Relaxed structures: AlAs/GaAs0.3125Sb0.6875 on In0.25Ga0.75As(110)

Each layer is strained to the substrate's lattice, and an alloy is one quasirandom cell.

A superlattice of the two layers (Al32As42Ga32Sb22), relaxed in r2SCAN:
128
Lattice="8.1459 0 0 0 11.52 0 0 0 33.1509" pbc="T T T"
As 6.11 4.299 0.997
As 2.036 10.067 1.03
Al 8.141 11.454 1.046
As 2.037 4.312 1.055
Al 4.08 5.688 1.057
Al 8.14 5.678 1.112
As 6.111 10.072 1.074
Al 4.079 11.445 1.099
As 0.003 1.417 3.008
As 4.071 1.419 3.039
Al 2.038 2.824 3.01
Al 6.109 2.819 2.975
As 0.003 7.18 3.045
As 4.072 7.177 3.014
Al 2.037 8.588 3
Al 6.111 8.577 3.02
As 2.037 4.293 4.992
As 6.111 4.289 4.968
Al 0.001 5.708 5.009
Al 4.074 5.71 4.995
As 2.038 10.055 4.984
As 6.11 10.055 4.992
Al 0.001 11.475 4.996
Al 4.074 11.473 5.01
As 0.001 1.417 6.982
As 4.074 1.42 6.983
Al 2.038 2.837 6.979
Al 6.11 2.839 6.969
As 0 7.171 6.983
As 4.075 7.169 6.982
Al 2.037 8.591 6.968
Al 6.111 8.591 6.972
As 2.038 10.057 8.946
As 6.11 10.058 8.946
As 2.037 4.293 8.967
As 6.111 4.291 8.965
Al 0.001 5.714 8.963
Al 4.074 5.715 8.974
Al 0.001 11.476 8.969
Al 4.075 11.474 8.956
As 4.074 1.406 10.94
Al 2.038 2.822 10.945
As 0 7.186 10.932
Al 2.037 8.605 10.932
Al 6.111 8.605 10.928
As 0.001 1.404 10.969
Al 6.109 2.824 10.952
As 4.074 7.182 10.96
As 2.037 4.295 12.913
As 6.11 4.292 12.931
Al 0.001 5.691 12.886
Al 4.073 5.698 12.935
As 2.037 10.06 12.921
As 6.11 10.06 12.912
Al 4.074 11.479 12.931
Al 0.001 11.484 12.98
Al 2.03 8.524 14.842
Al 6.115 8.51 14.819
As 4.071 1.495 14.858
Al 2.037 2.883 14.927
As 0.002 7.124 14.858
As 4.07 7.126 14.937
As 0.003 1.478 14.952
Al 6.11 2.877 14.954
Ga 4.078 0.107 16.853
As 2.036 4.318 16.935
Ga 8.143 5.695 16.858
Sb 6.112 10.071 16.928
Ga 8.136 0.157 17.031
As 6.113 4.31 16.979
Ga 4.08 5.73 16.991
Sb 2.032 10.072 16.975
Sb 4.084 1.518 19.033
Ga 1.946 2.96 18.989
Sb 8.133 7.136 19.036
As 8.122 1.546 19.06
Ga 6.184 3.032 19.11
As 4.098 7.114 19.054
Ga 2.146 8.57 19.103
Ga 6.01 8.611 19.066
Ga 0.005 0.172 21.11
Ga 4.16 5.789 21.129
Ga 4.066 0.123 21.226
Sb 2.033 4.318 21.225
As 6.105 4.33 21.231
Ga 8.049 5.752 21.223
Sb 2.033 10.085 21.223
Sb 6.111 10.097 21.213
Sb 4.086 1.526 23.414
Sb 8.134 1.505 23.408
Ga 6.108 3.106 23.412
Sb 4.091 7.14 23.402
Sb 8.13 7.138 23.412
Ga 2.027 8.689 23.421
Ga 6.122 8.719 23.425
Ga 2.039 3.05 23.522
Ga 4.087 0.093 25.565
As 6.111 4.329 25.587
As 2.036 4.355 25.6
Ga 4.088 5.722 25.646
Ga 8.134 5.68 25.571
Sb 2.032 10.085 25.623
Sb 6.113 10.079 25.624
Ga 8.128 0.149 25.671
Ga 1.944 2.973 27.631
Sb 4.078 1.537 27.707
As 8.125 1.56 27.672
Ga 6.184 3.032 27.713
As 4.094 7.109 27.694
Sb 8.135 7.128 27.728
Ga 2.144 8.557 27.746
Ga 6.011 8.585 27.743
Ga 0.004 0.166 29.694
Ga 4.16 5.801 29.768
Ga 4.066 0.121 29.877
Sb 2.034 4.321 29.883
As 6.107 4.333 29.852
Ga 8.05 5.767 29.928
Sb 2.031 10.086 29.862
Sb 6.113 10.098 29.874
Sb 8.127 1.44 31.998
Ga 6.108 3.063 31.996
Sb 4.095 7.181 32.015
Sb 4.094 1.453 32.101
Ga 2.037 2.987 32.139
Sb 8.124 7.182 32.111
Ga 2.032 8.741 32.112
Ga 6.115 8.786 32.148
